Relaxed crystal structures

SrCoO3 (P63/mmc), relaxed in r2SCAN+U:
{"group": "P6_3/mmc", "cell": {"a": 5.402, "c": 4.71}, "sites": [["Sr", "2d", "1/3", "2/3", 0.75], ["Co", "2a", 0, 0, 0], ["O", "6h", 0.1549, 0.3098, 0.25]]}
